Relaxed structures from a DFT study of these cases:
- (cyclopentadienyl)tris(dimethylamido)hafnium adsorbed on a full inhibitor layer of 2,2,6,6-tetramethyl-3,5-heptanedione (enol) (bound by Hthd + OH* → C11H19O2* + H2O; 1.4 per nm²) on amorphous SiO2 with 4.1 OH per nm²
- the reaction O-H* + HfCp(NMe2)3 → O-Hf(C5H5)(NMe2)2* + HNMe2 (HfCp(NMe2)3 = (cyclopentadienyl)tris(dimethylamido)hafnium) at a full inhibitor layer of 2,2,6,6-tetramethyl-3,5-heptanedione (enol) (bound by Hthd + OH* → C11H19O2* + H2O; 1.4 per nm²) on amorphous SiO2 with 4.1 OH per nm²
- the reaction [C11H19O2]* + HfCp(NMe2)3 → NMe2* + [C11H19O2]Hf(C5H5)(NMe2)2 (HfCp(NMe2)3 = (cyclopentadienyl)tris(dimethylamido)hafnium) at a full inhibitor layer of 2,2,6,6-tetramethyl-3,5-heptanedione (enol) (bound by Hthd + OH* → C11H19O2* + H2O; 1.4 per nm²) on amorphous SiO2 with 4.1 OH per nm²
- (cyclopentadienyl)tris(dimethylamido)hafnium adsorbed on a full inhibitor layer of 2,2,6,6-tetramethyl-3,5-heptanedione (enol) (bound by Hthd + OH* → C11H19O2* + H2O; 1.4 per nm²), less one molecule per cell, on amorphous SiO2 with 4.1 OH per nm²
- the reaction O-H* + HfCp(NMe2)3 → O-Hf(C5H5)(NMe2)2* + HNMe2 (HfCp(NMe2)3 = (cyclopentadienyl)tris(dimethylamido)hafnium) at a full inhibitor layer of 2,2,6,6-tetramethyl-3,5-heptanedione (enol) (bound by Hthd + OH* → C11H19O2* + H2O; 1.4 per nm²), less one molecule per cell, on amorphous SiO2 with 4.1 OH per nm²
- the reaction [C11H19O2]* + HfCp(NMe2)3 → NMe2* + [C11H19O2]Hf(C5H5)(NMe2)2* (HfCp(NMe2)3 = (cyclopentadienyl)tris(dimethylamido)hafnium) at a full inhibitor layer of 2,2,6,6-tetramethyl-3,5-heptanedione (enol) (bound by Hthd + OH* → C11H19O2* + H2O; 1.4 per nm²), less one molecule per cell, on amorphous SiO2 with 4.1 OH per nm²

They can include metastable forms and reference structures, such as a clean host or a free molecule. Learned potentials proposed many of the starting structures, and made any amorphous part.

A slab (C11H30O61Si29), relaxed in r2SCAN+rVV10 with the first 34 atoms held:
131
Lattice="12.0481 0 0 -0.1842 12.0409 0 0 0 27.5" pbc="T T F"
H 6.495 8.504 6
H 1.397 2.37 6.221
H 5.891 4.253 6.189
H 11.44 11.547 6.235
O 0.269 11.591 6.618
O 0.771 2.226 6.933
O 8.161 3.645 7.092
H 10.633 4.226 7.212
Si 6.606 3.958 7.436
Si 6.571 8.685 7.449
Si 0.771 0.764 7.654
O 7.192 10.182 7.743
H 2.94 4.14 7.884
Si 9.444 3.98 8.027
O 5.941 2.668 8.148
O 7.549 7.546 8.092
O 5.076 8.57 8.086
O 2.237 0.405 8.21
O 6.488 5.182 8.481
O 9.145 0.083 8.704
O 11.695 0.874 8.784
O 9.067 5.368 8.81
O 3.884 10.753 8.875
O 9.703 2.679 8.951
Si 7.654 6.183 8.968
Si 7.948 10.878 9
Si 3.326 0.06 9.347
Si 10.2 1.178 9.301
Si 4.285 9.267 9.312
O 8.806 9.659 9.647
O 2.968 8.441 9.835
O 6.863 11.426 10.101
O 5.329 9.28 10.562
O 2.308 11.819 10.685
Si 2.977 4.282 9.337
O 2.978 5.879 9.465
O 4.479 1.16 9.666
Si 5.361 2.522 9.676
O 4.35 3.734 9.989
O 1.759 3.59 10.171
O 7.321 6.461 10.523
Si 2.856 7.017 10.572
O 6.506 2.666 10.845
O 10.284 1.037 10.899
Si 9.246 9.509 11.2
O 1.421 6.794 11.302
O 10.745 10.009 11.445
O 4.159 7.012 11.554
O 11.722 3.129 11.663
Si 1.282 3.269 11.694
O 9.032 8.001 11.71
Si 7.1 11.456 11.713
O 9.038 3.119 11.831
Si 7.677 7.142 11.934
Si 4.963 8.396 11.904
Si 10.414 2.227 12.002
Si 2.043 0.282 12.145
O 7.809 0.863 12.138
Si 7.575 2.448 12.06
O 8.263 10.423 12.088
O 2.029 1.915 12.229
O 0.36 11.817 12.36
O 6.419 8.027 12.486
O 1.658 4.55 12.657
Si 1.16 6.103 12.747
O 5.878 11.134 12.731
O 3.92 9.206 12.836
Si 11.491 10.566 12.765
O 7.988 6.085 13.098
O 0.341 9.3 13.237
O 11.684 6.143 13.326
O 2.781 11.601 13.278
O 10.584 1.602 13.446
O 7.139 2.825 13.603
O 1.946 7.111 13.768
O 10.485 11.127 13.902
Si 3.36 10.232 13.951
Si 1.16 8.44 14.336
Si 5.96 11.204 14.377
H 7.606 4.332 14.614
Si 10.267 0.504 14.662
Si 8.178 6.373 14.695
O 6.177 0.695 14.843
O 8.726 0.992 14.911
H 2.467 1.508 14.911
Si 7.337 1.811 14.915
Si 11.248 6.5 14.874
O 2.269 9.473 14.896
O 4.576 10.6 14.933
H 1.214 2.743 15.043
O 9.698 6.875 14.962
O 7.168 10.29 14.96
H 7.198 8.382 15.147
O 7.915 4.908 15.338
O 7.153 7.43 15.33
H 7.969 10.699 15.322
O 0.065 7.817 15.363
O 11.506 1.196 15.607
C 2.002 2.224 15.589
H 2.769 2.942 15.884
H 0.327 4.825 15.856
O 11.511 5.244 15.863
O 9.704 11.374 16.171
O 7.105 2.605 16.289
H 7.434 3.514 16.354
C 0.272 0.65 16.475
H 9.167 8.62 16.655
C 1.454 1.524 16.838
H 2.729 11.945 16.88
C 10.55 10.958 17.023
C 11.852 11.497 17.093
H 0.068 3.132 17.375
H 8.025 9.78 17.351
C 2.576 0.731 17.508
C 8.894 9.159 17.562
H 3.429 1.391 17.673
H 11.617 8.493 17.701
C 0.9 2.581 17.817
H 0.51 11.09 17.794
H 1.696 3.284 18.071
C 10.07 9.982 18.082
H 8.602 8.425 18.314
H 2.276 0.333 18.479
C 11.189 9.041 18.541
H 0.547 2.115 18.739
H 8.821 11.546 18.961
H -0.058 9.567 19.061
H 10.77 8.317 19.243
C 9.607 10.853 19.268
H 10.435 11.427 19.687
H 9.207 10.203 20.05

A slab (C22H53HfN3O61Si29), relaxed in r2SCAN+rVV10 with the first 34 atoms held:
169
Lattice="12.0481 0 0 -0.1842 12.0409 0 0 0 30" pbc="T T F"
H 6.495 8.504 6
H 1.397 2.37 6.221
H 5.891 4.253 6.189
H 11.44 11.547 6.235
O 0.269 11.591 6.618
O 0.771 2.226 6.933
O 8.161 3.645 7.092
H 10.633 4.226 7.212
Si 6.606 3.958 7.436
Si 6.571 8.685 7.449
Si 0.771 0.764 7.654
O 7.192 10.182 7.744
H 2.94 4.14 7.884
Si 9.444 3.98 8.027
O 5.941 2.668 8.148
O 7.549 7.546 8.092
O 5.076 8.57 8.086
O 2.237 0.405 8.21
O 6.488 5.182 8.481
O 9.145 0.083 8.704
O 11.695 0.874 8.784
O 9.067 5.368 8.81
O 3.884 10.753 8.875
O 9.703 2.679 8.951
Si 7.654 6.183 8.968
Si 7.948 10.878 9.001
Si 3.326 0.06 9.346
Si 10.2 1.178 9.301
Si 4.285 9.267 9.312
O 8.806 9.659 9.647
O 2.968 8.441 9.835
O 6.863 11.426 10.101
O 5.329 9.28 10.562
O 2.308 11.819 10.685
Si 2.994 4.284 9.332
O 2.977 5.881 9.457
O 4.475 1.166 9.668
Si 5.369 2.523 9.686
O 4.37 3.748 9.985
O 1.787 3.569 10.157
O 7.295 6.469 10.511
Si 2.857 7.015 10.569
O 10.288 1.063 10.905
O 6.493 2.664 10.882
Si 9.244 9.495 11.199
O 1.423 6.787 11.299
O 4.162 7.006 11.547
O 10.744 9.982 11.462
O 11.712 3.204 11.578
Si 1.281 3.274 11.672
O 9.017 7.987 11.7
Si 7.099 11.435 11.715
O 9.015 3.123 11.855
Si 7.655 7.139 11.923
Si 4.953 8.398 11.902
Si 10.428 2.295 11.96
Si 2.023 0.267 12.147
O 7.792 0.848 12.141
Si 7.558 2.433 12.105
O 8.278 10.422 12.082
O 1.967 1.9 12.234
O 0.352 11.768 12.366
O 6.407 8.027 12.493
O 1.681 4.539 12.643
Si 1.174 6.089 12.744
O 5.887 11.052 12.719
O 3.884 9.196 12.814
Si 11.463 10.54 12.797
O 7.959 6.052 13.056
O 11.704 6.105 13.331
O 0.278 9.265 13.301
O 2.769 11.598 13.279
O 10.716 1.719 13.423
O 7.17 2.781 13.675
O 1.958 7.103 13.759
Si 3.339 10.221 13.94
O 10.458 11.152 13.918
Si 1.152 8.406 14.359
Si 5.965 11.135 14.366
Si 10.308 0.597 14.539
Si 8.19 6.321 14.646
H 7.668 4.21 14.654
O 6.158 0.646 14.761
O 8.749 0.884 14.821
Si 11.244 6.464 14.872
O 9.699 6.861 14.888
O 2.254 9.46 14.892
O 4.561 10.56 14.918
Si 7.36 1.699 14.951
O 7.19 10.268 14.963
H 7.215 8.318 15.158
O 7.982 4.864 15.303
O 7.162 7.36 15.325
H 0.691 11.854 15.279
O 0.097 7.738 15.397
H 1.122 1.546 15.569
H 7.679 10.701 15.708
C 0.593 0.646 15.926
O 11.44 5.196 15.867
N 11.202 0.812 15.96
H 0.277 4.842 15.978
H 4.53 2.113 16.324
O 7.203 2.396 16.374
H 3.793 3.716 16.519
H 9.962 9.26 16.536
H 11.107 2.779 16.78
H 0.966 0.417 16.93
H 7.038 4.542 16.891
H 4.302 9.098 16.929
H 3.319 11.593 16.859
H 9.673 1.76 17.027
C 10.761 1.753 16.975
C 3.946 2.738 17.004
H 2.963 2.26 17.107
H 8.757 8.101 17.103
O 8.39 11.349 17.128
C 9.62 8.696 17.406
H 8.582 6.072 17.695
H 10.421 8.017 17.712
O 5.975 0.267 17.788
H 9.157 4.406 17.774
N 7.062 4.609 17.91
H 5.102 5.371 17.917
H 6.369 6.612 17.862
C 3.21 11.504 17.94
H 11.144 1.444 17.955
C 4.066 9.152 17.991
C 8.102 10.504 18.002
H 10.684 11.161 17.981
H 3.022 8.86 18.127
C 8.424 5.103 18.176
H 2.219 11.098 18.157
C 5.679 11.085 18.193
Hf 6.515 2.227 18.266
N 4.596 2.881 18.304
C 6.087 5.643 18.288
H 3.469 0.46 18.375
C 6.759 10.247 18.404
H 4.685 8.425 18.52
C 4.268 10.576 18.532
C 9.253 9.643 18.553
H 3.27 4.433 18.838
C 10.464 10.536 18.847
H 6.555 9.312 18.906
H 11.332 9.907 19.059
C 3.702 3.507 19.248
H 8.576 5.231 19.249
H 6.034 5.736 19.375
H 8.845 0.512 19.462
H 2.856 2.849 19.499
H 9.185 3.145 19.627
H 8.13 8.079 19.586
H 10.297 11.173 19.721
C 8.884 8.84 19.798
C 8.145 1.208 19.896
C 8.311 2.607 19.955
C 4.084 10.556 20.06
H 4.218 3.77 20.17
H 9.77 8.323 20.175
H 3.101 10.14 20.296
C 6.888 0.896 20.455
C 7.144 3.161 20.545
H 4.84 9.939 20.55
H 4.127 11.564 20.478
H 6.291 11.946 20.536
H 8.505 9.485 20.595
H 6.962 4.208 20.732
C 6.272 2.097 20.856
H 5.295 2.181 21.307
